Relaxed structures from a DFT study of an adatom of Sn on free-standing monolayer h-BN

They can include metastable forms and reference structures, such as a clean host or a free molecule. Learned potentials proposed many of the starting structures, and made any amorphous part.

A slab (B81N81Sn, net moment 2 μB), relaxed in HSE06:
163
Lattice="22.4557 0 0 -11.2278 19.4472 0 0 0 16" pbc="T T F"
N 4.986 1.434 6.545
N 7.481 1.434 6.515
N 9.976 1.434 6.502
N 12.471 1.434 6.504
N 14.966 1.434 6.518
N 17.461 1.434 6.547
B 6.234 2.155 6.527
B 8.729 2.155 6.506
B 11.224 2.155 6.501
B 13.718 2.155 6.509
B 16.213 2.155 6.531
N 6.234 3.595 6.523
N 8.729 3.595 6.503
N 11.224 3.595 6.499
N 13.719 3.595 6.507
N 16.213 3.595 6.527
B 4.987 4.316 6.535
B 7.481 4.315 6.509
B 9.976 4.315 6.499
B 12.471 4.315 6.502
B 14.966 4.315 6.515
B 17.46 4.316 6.539
N -2.5 5.756 6.545
N 2.491 5.756 6.542
N 4.986 5.756 6.521
N 7.481 5.756 6.504
N 9.976 5.756 6.497
N 12.471 5.756 6.499
N 14.966 5.756 6.51
N 17.461 5.756 6.527
B -1.252 6.476 6.544
B 1.244 6.476 6.542
B 3.739 6.476 6.525
B 6.234 6.476 6.508
B 8.729 6.476 6.498
B 11.224 6.476 6.497
B 13.718 6.476 6.503
B 16.213 6.476 6.514
B 18.708 6.476 6.529
N -3.747 7.917 6.516
N -1.252 7.916 6.523
N 1.243 7.916 6.522
N 3.738 7.917 6.511
N 6.233 7.917 6.501
N 8.728 7.917 6.496
N 11.224 7.917 6.496
N 13.719 7.917 6.5
N 16.214 7.917 6.507
B -2.499 8.637 6.514
B -0.004 8.637 6.517
B 2.491 8.637 6.512
B 4.986 8.637 6.503
B 7.481 8.637 6.498
B 9.976 8.637 6.496
B 12.471 8.637 6.499
B 14.966 8.637 6.503
B 17.461 8.637 6.508
N -4.994 10.077 6.503
N -2.499 10.077 6.505
N -0.004 10.077 6.505
N 2.491 10.077 6.502
N 4.986 10.077 6.499
N 7.481 10.077 6.497
N 9.976 10.077 6.499
N 12.471 10.077 6.501
N 14.966 10.077 6.502
B -3.747 10.798 6.502
B -1.252 10.798 6.502
B 1.243 10.798 6.501
B 3.738 10.798 6.499
B 6.233 10.798 6.499
B 8.728 10.798 6.5
B 11.224 10.797 6.503
B 13.719 10.798 6.504
B 16.214 10.798 6.503
N -6.242 12.238 6.504
N -3.747 12.238 6.5
N -1.252 12.238 6.497
N 1.243 12.238 6.496
N 3.738 12.238 6.498
N 6.233 12.238 6.501
N 8.728 12.238 6.506
N 11.224 12.238 6.51
N 13.719 12.238 6.509
B -4.995 12.958 6.504
B -2.499 12.958 6.498
B -0.004 12.958 6.496
B 2.491 12.958 6.497
B 4.986 12.958 6.501
B 7.481 12.958 6.508
B 9.976 12.958 6.514
B 12.471 12.958 6.516
B 14.966 12.958 6.511
N -7.49 14.399 6.519
N -4.995 14.399 6.507
N -2.499 14.399 6.499
N -0.004 14.399 6.496
N 2.491 14.399 6.498
N 4.986 14.399 6.506
N 7.481 14.399 6.517
N 9.976 14.399 6.527
N 12.471 14.399 6.528
B -6.242 15.119 6.518
B -3.747 15.119 6.505
B -1.252 15.119 6.498
B 1.243 15.119 6.498
B 3.738 15.119 6.505
B 6.234 15.119 6.516
B 8.728 15.119 6.53
B 11.224 15.118 6.54
B 13.719 15.119 6.531
N -8.737 16.559 6.547
N -6.242 16.56 6.527
N -3.747 16.56 6.509
N -1.252 16.56 6.499
N 1.243 16.56 6.5
N 3.739 16.56 6.509
N 6.234 16.56 6.526
N 8.729 16.559 6.546
B -7.49 17.28 6.547
B -4.995 17.28 6.521
B -2.499 17.28 6.505
B -0.004 17.28 6.5
B 2.491 17.28 6.505
B 4.986 17.28 6.521
B 7.481 17.28 6.546
N -4.995 18.721 6.526
N -2.5 18.721 6.506
N -0.004 18.721 6.501
N 2.491 18.721 6.508
N 4.986 18.721 6.527
B -6.242 19.441 6.546
B -3.747 19.441 6.516
B -1.252 19.441 6.503
B 1.243 19.441 6.504
B 3.738 19.441 6.518
B 6.233 19.441 6.546
N 2.492 1.434 6.608
N 19.955 1.434 6.609
B 3.741 2.156 6.571
B 18.706 2.156 6.572
N -1.253 3.596 6.608
N 1.244 3.596 6.608
N 3.739 3.595 6.56
N 18.708 3.595 6.563
B -0.004 4.317 6.598
B 2.493 4.317 6.57
B 19.954 4.317 6.571
N -0.004 5.755 6.559
N 11.224 16.559 6.563
B 9.976 17.277 6.572
B 12.471 17.277 6.573
N -9.984 18.719 6.609
N -7.49 18.721 6.562
N 7.481 18.721 6.561
N 9.975 18.719 6.609
B -8.735 19.44 6.6
B 8.727 19.44 6.599
B 1.256 2.162 6.679
B 21.191 2.162 6.68
B 11.224 19.426 6.68
N -0.004 1.434 6.791
Sn -0.005 1.434 9.504

A slab (B81N81Sn, charge -1, net moment 3 μB), relaxed in HSE06:
163
Lattice="22.4557 0 0 -11.2278 19.4472 0 0 0 16" pbc="T T F"
N -8.735 16.567 6.038
N -9.984 18.729 6.017
N -7.488 18.729 6.038
B 0.002 -0.001 6.096
B 2.489 -0.001 6.069
B 4.981 -0.001 6.083
B 7.478 0 6.121
N -0.003 1.442 6.112
N 2.492 1.443 6.083
N 4.987 1.442 6.109
N 7.482 1.441 6.149
B 1.246 2.157 6.126
B 3.736 2.158 6.124
B -3.745 10.806 6.147
N -6.24 12.246 6.124
N -3.745 12.246 6.117
N -1.249 12.246 6.131
N 13.721 12.247 6.149
B -7.489 12.971 6.121
B -4.994 12.969 6.109
B -2.498 12.967 6.115
B -0.003 12.966 6.141
N -7.488 14.407 6.084
N -4.992 14.406 6.085
N -2.497 14.406 6.1
N -0.002 14.406 6.131
N 12.473 14.407 6.109
B -8.737 15.134 6.083
B -6.243 15.131 6.078
B -3.747 15.128 6.09
B -1.251 15.127 6.116
B 11.227 15.133 6.124
N -6.24 16.567 6.058
N -3.745 16.567 6.085
N -1.25 16.567 6.117
N 11.225 16.567 6.083
B -9.982 17.292 6.068
B -7.492 17.29 6.055
B -4.997 17.288 6.078
B -2.5 17.287 6.109
B -0.003 17.287 6.147
B 9.983 17.29 6.126
N -4.993 18.728 6.083
N -2.498 18.728 6.124
N 9.977 18.728 6.112
B 9.975 0 6.16
B 12.473 0 6.197
B 14.97 0 6.219
B 17.467 0 6.211
B 19.965 -0.001 6.165
N 9.977 1.441 6.189
N 12.473 1.441 6.222
N 14.968 1.441 6.237
N 17.464 1.441 6.223
N 19.959 1.441 6.177
B -1.245 2.158 6.165
B 6.23 2.159 6.152
B 8.727 2.16 6.188
B 11.224 2.161 6.221
B 13.721 2.161 6.242
B 16.219 2.16 6.241
B 18.716 2.159 6.213
N -1.249 3.602 6.185
N 1.245 3.603 6.157
N 3.74 3.603 6.16
N 6.234 3.602 6.187
N 8.73 3.602 6.219
N 11.225 3.602 6.246
N 18.712 3.602 6.223
B -2.494 4.32 6.211
B 0 4.319 6.184
B 2.491 4.319 6.176
B 4.984 4.319 6.192
B 7.479 4.321 6.22
B 9.976 4.322 6.247
B 17.466 4.321 6.241
N -2.497 5.763 6.212
N -0.002 5.764 6.196
N 2.492 5.764 6.198
N 4.987 5.763 6.219
N 7.482 5.763 6.245
N 17.464 5.763 6.237
B -3.743 6.483 6.219
B -1.248 6.482 6.202
B 1.245 6.481 6.201
B 3.739 6.481 6.217
B 6.233 6.482 6.242
B 16.217 6.484 6.242
N -3.745 7.924 6.2
N -1.25 7.925 6.191
N 1.245 7.925 6.2
N 3.74 7.924 6.224
N 13.721 7.925 6.246
N 16.216 7.925 6.221
B -4.992 8.645 6.197
B -2.497 8.644 6.184
B -0.002 8.644 6.188
B 2.492 8.644 6.21
B 4.987 8.644 6.239
B 12.473 8.647 6.247
B 14.968 8.647 6.221
N -4.992 10.085 6.165
N -2.497 10.085 6.157
N -0.002 10.085 6.171
N 2.493 10.085 6.201
N 4.987 10.085 6.233
N 9.978 10.086 6.245
N 12.473 10.086 6.22
N 14.968 10.086 6.189
B -6.24 10.808 6.16
B -1.25 10.805 6.153
B 1.245 10.805 6.178
B 3.74 10.805 6.213
B 6.235 10.806 6.239
B 8.731 10.808 6.242
B 11.226 10.809 6.221
B 13.72 10.809 6.188
N 1.245 12.246 6.163
N 3.74 12.246 6.201
N 6.235 12.246 6.224
N 8.73 12.246 6.219
N 11.225 12.247 6.187
B 2.493 12.966 6.178
B 4.988 12.967 6.21
B 7.484 12.968 6.217
B 9.979 12.971 6.192
B 12.473 12.972 6.152
N 2.493 14.406 6.171
N 4.987 14.406 6.2
N 7.483 14.407 6.198
N 9.978 14.407 6.16
B 1.245 15.127 6.153
B 3.741 15.127 6.189
B 6.237 15.128 6.201
B 8.733 15.13 6.176
N 1.245 16.567 6.158
N 3.74 16.567 6.191
N 6.235 16.567 6.196
N 8.73 16.567 6.157
B 2.493 17.287 6.184
B 4.99 17.287 6.202
B 7.487 17.288 6.184
N -0.002 18.728 6.165
N 2.493 18.728 6.2
N 4.988 18.728 6.212
N 7.483 18.728 6.185
N 13.721 3.602 6.258
N 16.216 3.602 6.251
B 12.473 4.322 6.261
B 14.97 4.322 6.26
N 9.977 5.763 6.264
N 12.473 5.763 6.269
N 14.968 5.763 6.258
B 8.729 6.483 6.262
B 11.225 6.484 6.269
B 13.721 6.484 6.261
N 6.235 7.924 6.251
N 8.73 7.924 6.267
N 11.225 7.925 6.264
B 7.482 8.645 6.26
B 9.977 8.646 6.262
N 7.482 10.085 6.251
Sn -9.582 18.516 9.983

A slab (B81N81Sn, charge -2, net moment 2 μB), relaxed in HSE06:
163
Lattice="22.4557 0 0 -11.2278 19.4472 0 0 0 16" pbc="T T F"
B 0.001 0.001 5.938
B 2.491 0.001 5.934
B 4.987 0 5.94
B 7.484 0 5.938
B 9.981 0 5.935
B 12.477 0 5.935
B 14.974 0 5.937
B 17.471 0 5.938
B 19.966 0.001 5.931
N 0.001 1.443 5.915
N 2.496 1.443 5.928
N 4.991 1.442 5.934
N 7.486 1.442 5.932
N 9.981 1.442 5.929
N 12.476 1.442 5.929
N 14.972 1.442 5.932
N 17.467 1.442 5.933
N 19.962 1.443 5.924
B -1.244 2.159 5.937
B 1.245 2.159 5.937
B 3.739 2.16 5.938
B 6.235 2.161 5.935
B 8.732 2.161 5.931
B 11.229 2.161 5.929
B 13.726 2.161 5.931
B 16.222 2.161 5.935
B 18.719 2.16 5.937
N -1.246 3.604 5.936
N 1.248 3.604 5.936
N 3.743 3.603 5.936
N 6.238 3.603 5.931
N 8.734 3.603 5.926
N 11.229 3.603 5.924
N 13.724 3.603 5.926
N 16.219 3.603 5.931
N 18.715 3.604 5.936
B -2.491 4.322 5.943
B 0.001 4.321 5.945
B 2.493 4.322 5.942
B 4.988 4.322 5.937
B 7.484 4.323 5.93
B 9.981 4.323 5.925
B 12.477 4.323 5.926
B 14.974 4.323 5.931
B 17.47 4.322 5.937
N -2.494 5.765 5.943
N 0.001 5.765 5.945
N 2.496 5.765 5.942
N 4.991 5.764 5.935
N 7.486 5.764 5.927
N 9.981 5.764 5.923
N 12.477 5.764 5.923
N 14.972 5.764 5.929
N 17.467 5.764 5.936
B -3.739 6.484 5.943
B -1.246 6.484 5.948
B 1.247 6.484 5.947
B 3.741 6.484 5.941
B 6.236 6.484 5.933
B 8.733 6.485 5.926
B 11.229 6.485 5.924
B 13.725 6.485 5.928
B 16.221 6.484 5.935
N -3.741 7.925 5.943
N -1.246 7.926 5.948
N 1.248 7.926 5.947
N 3.743 7.925 5.941
N 6.238 7.925 5.932
N 8.734 7.925 5.926
N 11.229 7.925 5.924
N 13.724 7.925 5.927
N 16.219 7.925 5.935
B -4.987 8.646 5.941
B -2.493 8.646 5.948
B 0.001 8.646 5.949
B 2.495 8.646 5.946
B 4.989 8.646 5.939
B 7.485 8.646 5.932
B 9.981 8.647 5.927
B 12.477 8.647 5.928
B 14.973 8.646 5.934
N -4.989 10.086 5.943
N -2.494 10.086 5.949
N 2.496 10.086 5.947
N 4.991 10.086 5.94
N 7.486 10.086 5.932
N 9.981 10.086 5.928
N 12.477 10.086 5.929
N 14.972 10.086 5.935
B -6.235 10.808 5.941
B -3.74 10.807 5.947
B 1.248 10.807 5.949
B 3.742 10.807 5.945
B 6.237 10.808 5.938
B 8.733 10.809 5.933
B 11.229 10.809 5.932
B 13.725 10.809 5.935
N -6.236 12.247 5.943
N -3.741 12.247 5.949
N 3.743 12.247 5.946
N 6.238 12.247 5.939
N 8.733 12.247 5.934
N 11.229 12.247 5.932
N 13.724 12.247 5.936
B -7.484 12.969 5.942
B -4.988 12.968 5.947
B -2.493 12.967 5.95
B 2.495 12.967 5.948
B 4.99 12.968 5.944
B 7.486 12.97 5.94
B 9.981 12.971 5.936
B 12.477 12.971 5.937
N -7.484 14.408 5.941
N -4.989 14.407 5.946
N -2.494 14.407 5.949
N 0.001 14.407 5.95
N 2.496 14.407 5.948
N 4.991 14.407 5.943
N 7.486 14.408 5.938
N 9.981 14.408 5.932
N 12.477 14.408 5.934
B -8.733 15.132 5.941
B -6.237 15.129 5.946
B -3.741 15.127 5.948
B -1.246 15.127 5.948
B 1.248 15.127 5.947
B 3.743 15.127 5.945
B 6.239 15.129 5.943
B 8.735 15.132 5.938
B 11.229 15.133 5.936
N -8.731 16.568 5.932
N -6.236 16.568 5.942
N -3.741 16.568 5.944
N -1.246 16.568 5.944
N 1.248 16.568 5.944
N 3.743 16.568 5.942
N 6.238 16.568 5.939
N 8.733 16.568 5.928
N 11.229 16.568 5.919
B -9.981 17.292 5.934
B -7.487 17.289 5.942
B -4.991 17.288 5.944
B -2.494 17.287 5.943
B 0.001 17.287 5.942
B 2.497 17.287 5.942
B 4.993 17.288 5.942
B 7.489 17.29 5.939
B 9.983 17.293 5.931
N -9.979 18.729 5.908
N -7.484 18.729 5.932
N -4.989 18.729 5.939
N -2.494 18.729 5.937
N 0.001 18.729 5.936
N 2.496 18.729 5.937
N 4.991 18.729 5.937
N 7.486 18.729 5.928
N 9.981 18.729 5.902
N 0.001 10.086 5.951
B -1.246 10.807 5.951
N -1.246 12.247 5.952
N 1.248 12.247 5.951
B 0.001 12.967 5.95
Sn 11.07 19.095 10.098

A slab (B81N81Sn, charge +2), relaxed in rev-vdW-DF2:
163
Lattice="22.5838 0 0 -11.2919 19.5581 0 0 0 16" pbc="T T F"
B 10.041 0.004 6.841
B 12.543 0.004 6.845
N 10.038 1.451 6.835
N 12.546 1.451 6.842
B 8.789 2.178 6.842
B 11.292 2.177 6.831
N 8.784 3.623 6.832
N 11.292 3.623 6.826
N 13.8 3.623 6.848
B 10.04 4.348 6.824
B 12.544 4.348 6.833
B 7.535 4.35 6.838
N 5.021 5.795 6.846
N 7.53 5.795 6.828
N 10.038 5.795 6.823
N 12.546 5.795 6.833
B 3.77 6.523 6.846
B 6.278 6.521 6.831
B 8.786 6.518 6.825
B 11.292 6.517 6.83
B 13.799 6.518 6.843
N -1.255 7.966 6.849
N 1.255 7.966 6.839
N 3.766 7.967 6.831
N 6.275 7.967 6.828
N 8.784 7.967 6.833
N 11.292 7.966 6.844
B -2.511 8.694 6.848
B 0 8.694 6.837
B 2.511 8.694 6.83
B 5.021 8.691 6.829
B 7.53 8.688 6.836
B 10.038 8.685 6.849
N -2.51 10.141 6.842
N 0 10.141 6.829
N 2.511 10.141 6.825
N 5.02 10.141 6.833
B -1.255 10.866 6.833
B 1.255 10.866 6.824
B 3.764 10.864 6.83
N -1.255 12.315 6.832
N 1.256 12.315 6.825
N 3.766 12.315 6.837
B -2.508 13.038 6.843
B 0 13.039 6.828
B 2.508 13.038 6.832
N -2.511 14.489 6.848
N 0 14.489 6.832
N 2.511 14.489 6.841
B -1.253 15.213 6.839
B 1.253 15.213 6.837
N -1.254 16.663 6.842
N 1.255 16.663 6.842
B 0 17.388 6.839
N 0 18.836 6.839
B 7.54 0.006 6.876
B 15.044 0.006 6.888
N 5.023 1.452 6.938
N 7.531 1.451 6.868
N 15.053 1.451 6.885
B 3.785 2.189 6.949
B 6.288 2.182 6.888
B 13.795 2.178 6.856
B 16.296 2.182 6.909
N -1.257 3.622 6.933
N 1.257 3.622 6.924
N 3.768 3.623 6.905
N 6.277 3.623 6.864
N 16.307 3.624 6.89
N 18.816 3.623 6.928
B 0 4.357 6.906
B 2.52 4.357 6.898
B 5.03 4.354 6.869
B 15.049 4.35 6.861
B 17.554 4.354 6.896
B 20.064 4.357 6.915
N -2.511 5.794 6.885
N 0 5.792 6.875
N 2.512 5.794 6.866
N 15.054 5.795 6.853
N 17.563 5.795 6.875
B -1.257 6.524 6.868
B 1.257 6.524 6.858
B 16.305 6.521 6.86
B 18.814 6.524 6.871
N -3.765 7.967 6.857
N 13.8 7.967 6.852
N 16.309 7.967 6.857
B 12.546 8.685 6.858
B 15.054 8.688 6.859
B 17.563 8.691 6.856
N -5.02 10.14 6.858
N 7.529 10.139 6.853
N 10.038 10.138 6.878
N 12.546 10.138 6.887
N 15.055 10.139 6.875
B 11.292 10.849 6.904
B -3.764 10.864 6.85
B 6.273 10.859 6.85
B 8.782 10.853 6.88
B 13.802 10.853 6.895
B 16.311 10.859 6.873
N -6.275 12.313 6.889
N -3.766 12.315 6.854
N 6.275 12.313 6.87
N 8.784 12.31 6.916
N 13.801 12.31 6.928
B -5.016 13.034 6.874
B 5.016 13.035 6.858
B 7.524 13.024 6.904
B 15.06 13.024 6.918
N -7.529 14.485 6.938
N -5.021 14.489 6.883
N 5.021 14.489 6.873
N 7.53 14.485 6.929
B -6.264 15.206 6.912
B -3.759 15.212 6.867
B 3.759 15.212 6.861
B 6.264 15.207 6.906
N -6.272 16.663 6.931
N -3.763 16.663 6.876
N 3.764 16.663 6.876
N 6.272 16.663 6.931
B -5.004 17.389 6.906
B -2.503 17.388 6.856
B 2.503 17.388 6.859
B 5.004 17.389 6.91
N -5.015 18.837 6.911
N -2.508 18.836 6.855
N 2.508 18.836 6.862
N 5.016 18.837 6.922
B 5.043 0.011 6.952
B 17.541 0.011 6.966
B 0 0.05 7.009
N 0 1.455 6.973
N 2.514 1.451 7.013
N 17.56 1.452 6.958
N 20.07 1.451 7.026
B -1.27 2.197 6.973
B 1.271 2.197 6.965
B 18.799 2.189 6.968
N 11.292 12.309 6.954
B 10.035 13.013 6.962
B 12.549 13.013 6.967
N 10.038 14.483 7.023
N 12.546 14.483 7.027
B -8.77 15.186 6.976
B 8.77 15.187 6.971
N -8.777 16.658 6.975
N 8.777 16.658 6.976
B -9.994 17.36 7.01
B -7.499 17.387 6.969
B 7.5 17.387 6.973
B 9.994 17.36 7.012
N -7.524 18.837 7.016
N 7.524 18.837 7.025
B 2.556 0.027 7.071
B 20.028 0.027 7.08
B 11.292 15.158 7.079
N 11.292 16.665 7.174
N -10.041 18.832 7.169
N 10.041 18.832 7.174
Sn 11.294 18.111 9.177

A slab (B81N81Sn, charge +1, net moment 1 μB), relaxed in rev-vdW-DF2:
163
Lattice="22.5838 0 0 -11.2919 19.5581 0 0 0 16" pbc="T T F"
N 17.561 1.451 6.735
B 16.3 2.178 6.744
B 18.801 2.184 6.726
N 16.307 3.624 6.744
N 18.816 3.624 6.733
B 17.555 4.353 6.741
N -10.031 18.83 6.728
B 2.526 0 6.773
B 5.027 0.002 6.796
B 7.532 0.001 6.818
B 10.038 0.001 6.825
B 12.544 0.002 6.808
B 15.05 0.002 6.779
B 17.553 0.004 6.771
B 20.047 0.011 6.84
N 5.02 1.45 6.822
N 7.529 1.45 6.831
N 10.037 1.45 6.831
N 12.546 1.45 6.806
N 15.054 1.45 6.766
N 20.068 1.452 6.753
B 3.776 2.178 6.847
B 6.28 2.176 6.835
B 8.785 2.175 6.838
B 11.291 2.175 6.823
B 13.796 2.176 6.786
B 21.306 2.192 6.84
N -1.257 3.621 6.819
N 8.783 3.623 6.849
N 11.291 3.623 6.831
N 13.799 3.623 6.79
B 10.038 4.348 6.846
B 12.544 4.348 6.816
B 15.049 4.35 6.772
B 20.065 4.355 6.768
N -2.511 5.794 6.778
N 0 5.791 6.84
N 12.546 5.796 6.826
N 15.054 5.796 6.787
N 17.563 5.796 6.76
B -1.257 6.522 6.809
B 1.258 6.522 6.849
B 11.291 6.52 6.845
B 13.798 6.521 6.812
B 16.305 6.523 6.78
B 18.815 6.523 6.773
N -3.765 7.968 6.791
N -1.255 7.966 6.813
N 1.255 7.966 6.841
N 13.8 7.968 6.823
N 16.309 7.969 6.798
B -5.021 8.694 6.799
B -2.511 8.694 6.805
B 0 8.693 6.828
B 2.511 8.693 6.845
B 12.546 8.691 6.839
B 15.054 8.693 6.814
N -5.019 10.141 6.81
N -2.509 10.14 6.815
N 0.001 10.139 6.83
N 2.51 10.14 6.841
N 12.546 10.141 6.84
N 15.055 10.141 6.82
B -6.274 10.864 6.814
B -3.764 10.865 6.814
B -1.255 10.866 6.824
B 1.255 10.865 6.835
B 3.765 10.865 6.844
B 11.292 10.861 6.848
B 13.801 10.863 6.827
N -6.274 12.314 6.812
N -3.764 12.314 6.818
N -1.254 12.314 6.828
N 1.256 12.314 6.835
N 3.765 12.314 6.841
N 11.292 12.313 6.845
N 13.801 12.313 6.82
B -7.527 13.035 6.809
B -5.018 13.037 6.811
B -2.509 13.038 6.822
B 0.001 13.038 6.832
B 2.51 13.038 6.837
B 5.019 13.037 6.845
B 12.547 13.032 6.826
N -7.528 14.487 6.794
N -5.019 14.488 6.804
N -2.509 14.487 6.821
N 0.001 14.488 6.831
N 2.511 14.488 6.833
N 5.021 14.488 6.842
N 12.546 14.486 6.815
B -8.78 15.204 6.79
B -6.271 15.209 6.789
B -3.763 15.211 6.81
B -1.254 15.212 6.826
B 1.255 15.212 6.829
B 3.763 15.211 6.831
B 6.272 15.208 6.849
B 11.294 15.199 6.841
N -8.783 16.659 6.764
N -6.274 16.661 6.776
N -3.764 16.661 6.807
N -1.254 16.661 6.824
N 1.256 16.661 6.822
N 3.766 16.662 6.818
N 6.276 16.663 6.841
B -10.029 17.371 6.771
B -7.522 17.382 6.761
B -5.015 17.385 6.792
B -2.508 17.385 6.818
B 0 17.386 6.822
B 2.508 17.386 6.812
B 5.015 17.385 6.812
N -7.526 18.835 6.767
N -5.018 18.835 6.801
N -2.509 18.834 6.822
N 0 18.834 6.82
N 2.509 18.835 6.799
N 5.019 18.836 6.783
N 7.528 18.836 6.82
B -11.262 19.541 6.826
N 2.509 1.448 6.854
B 1.279 2.187 6.919
N 1.255 3.619 6.902
N 3.765 3.622 6.87
N 6.274 3.622 6.854
B 5.026 4.35 6.862
B 7.532 4.348 6.856
B 0.001 4.354 6.857
B 2.519 4.353 6.877
N 2.51 5.794 6.863
N 5.02 5.795 6.865
N 7.529 5.795 6.864
N 10.037 5.795 6.854
B 3.769 6.522 6.86
B 6.277 6.521 6.864
B 8.784 6.52 6.862
N 3.765 7.967 6.854
N 6.274 7.968 6.862
N 8.783 7.968 6.864
N 11.292 7.968 6.85
B 5.021 8.693 6.855
B 7.529 8.692 6.862
B 10.038 8.691 6.858
N 5.02 10.141 6.851
N 7.529 10.141 6.86
N 10.037 10.14 6.858
B 6.274 10.863 6.854
B 8.783 10.862 6.859
N 6.275 12.314 6.852
N 8.783 12.313 6.86
B 7.528 13.033 6.857
B 10.038 13.031 6.856
N 7.53 14.487 6.861
N 10.038 14.487 6.864
B 8.782 15.2 6.873
N 8.785 16.662 6.9
N 11.292 16.661 6.851
B 7.522 17.38 6.857
B 10.038 17.357 6.917
N -0.007 1.44 6.997
N 10.041 18.843 6.997
Sn 21.857 0.418 9.274

A slab (B81N81Sn, net moment 2 μB), relaxed in rev-vdW-DF2:
163
Lattice="22.5838 0 0 -11.2919 19.5581 0 0 0 16" pbc="T T F"
B 5.022 0.001 0.013
B 7.529 0 0.005
B 10.038 0 0.008
B 12.547 0 0.01
B 15.055 0 0.009
B 17.564 0 0.007
B 20.071 0.001 0.014
N 5.019 1.449 0.013
N 7.528 1.449 0.008
N 10.038 1.449 0.01
N 12.547 1.449 0.012
N 15.056 1.449 0.011
N 17.565 1.449 0.009
N 20.074 1.449 0.015
N -0.001 1.451 0.03
N 2.51 1.451 0.029
B -1.257 2.175 0.014
B 1.255 2.176 0.026
B 3.767 2.175 0.014
B 6.274 2.174 0.01
B 8.783 2.173 0.01
B 11.292 2.173 0.013
B 13.801 2.173 0.013
B 16.31 2.173 0.011
B 18.819 2.174 0.012
N -1.255 3.623 0.005
N 1.255 3.622 0.009
N 3.765 3.623 0.004
N 6.274 3.622 0.008
N 8.783 3.622 0.012
N 11.292 3.622 0.015
N 13.801 3.622 0.015
N 16.31 3.622 0.013
N 18.819 3.622 0.009
B -2.51 4.347 0.007
B -0.001 4.347 0.007
B 2.51 4.347 0.007
B 5.02 4.347 0.006
B 7.529 4.347 0.011
B 10.038 4.346 0.014
B 12.547 4.346 0.016
B 15.056 4.346 0.015
B 17.565 4.347 0.011
N -2.51 5.795 0.007
N 0 5.795 0.005
N 2.509 5.795 0.005
N 5.019 5.795 0.006
N 7.528 5.795 0.011
N 10.037 5.795 0.015
N 12.547 5.795 0.016
N 15.056 5.795 0.015
N 17.565 5.795 0.011
B -3.764 6.52 0.009
B -1.255 6.52 0.006
B 1.255 6.519 0.006
B 3.764 6.52 0.006
B 6.274 6.52 0.009
B 8.783 6.519 0.013
B 11.292 6.519 0.016
B 13.801 6.519 0.016
B 16.31 6.519 0.013
N -3.764 7.968 0.009
N -1.255 7.968 0.007
N 1.255 7.968 0.007
N 3.764 7.968 0.007
N 6.273 7.968 0.009
N 8.783 7.968 0.012
N 11.292 7.968 0.015
N 13.801 7.968 0.015
N 16.31 7.968 0.012
B -5.019 8.692 0.01
B -2.509 8.693 0.008
B 0 8.693 0.007
B 2.509 8.693 0.007
B 5.019 8.693 0.008
B 7.528 8.692 0.011
B 10.037 8.692 0.013
B 12.547 8.692 0.014
B 15.056 8.692 0.013
N -5.019 10.141 0.009
N -2.509 10.141 0.008
N 0 10.141 0.008
N 2.509 10.141 0.008
N 5.019 10.141 0.008
N 7.528 10.141 0.009
N 10.037 10.141 0.011
N 12.547 10.141 0.012
N 15.056 10.141 0.01
B -6.273 10.865 0.008
B -3.764 10.866 0.007
B -1.255 10.866 0.008
B 1.255 10.866 0.008
B 3.764 10.866 0.008
B 6.273 10.866 0.008
B 8.783 10.865 0.009
B 11.292 10.865 0.01
B 13.801 10.865 0.01
N -6.273 12.314 0.005
N -3.764 12.314 0.006
N -1.255 12.314 0.007
N 1.255 12.314 0.008
N 3.764 12.314 0.008
N 6.273 12.314 0.007
N 8.782 12.314 0.006
N 11.292 12.314 0.008
N 13.801 12.314 0.007
B -7.528 13.038 0.005
B -5.019 13.038 0.004
B -2.509 13.039 0.006
B 0 13.039 0.008
B 2.509 13.039 0.008
B 5.019 13.039 0.007
B 7.528 13.038 0.006
B 10.037 13.038 0.006
B 12.547 13.037 0.01
N -7.528 14.487 0.003
N -5.019 14.487 0.003
N -2.509 14.488 0.005
N 0 14.487 0.007
N 2.509 14.487 0.008
N 5.019 14.488 0.006
N 7.528 14.487 0.005
N 10.037 14.487 0.004
N 12.547 14.487 0.013
B -8.782 15.209 0.012
B -6.273 15.211 0.005
B -3.764 15.212 0.004
B -1.255 15.212 0.006
B 1.255 15.212 0.008
B 3.764 15.212 0.007
B 6.273 15.212 0.005
B 8.782 15.211 0.006
B 11.291 15.209 0.013
N -8.781 16.659 0.028
N -6.273 16.661 0.007
N -3.764 16.661 0.003
N -1.255 16.661 0.006
N 1.255 16.661 0.008
N 3.764 16.661 0.007
N 6.273 16.661 0.005
N 8.783 16.661 0.008
N 11.291 16.659 0.029
B -7.526 17.384 0.025
B -5.018 17.385 0.005
B -2.509 17.385 0.005
B 0 17.385 0.008
B 2.509 17.385 0.008
B 5.018 17.385 0.006
B 7.527 17.385 0.007
B 10.035 17.384 0.026
N -7.526 18.834 0.029
N -5.018 18.834 0.003
N -2.509 18.834 0.005
N 0 18.834 0.009
N 2.509 18.834 0.009
N 5.018 18.834 0.007
N 7.527 18.834 0.005
N 10.035 18.834 0.03
B 2.524 0.008 0.096
B 22.569 0.008 0.096
B 12.547 17.368 0.096
N -10.037 18.834 0.194
Sn -10.036 18.833 2.853
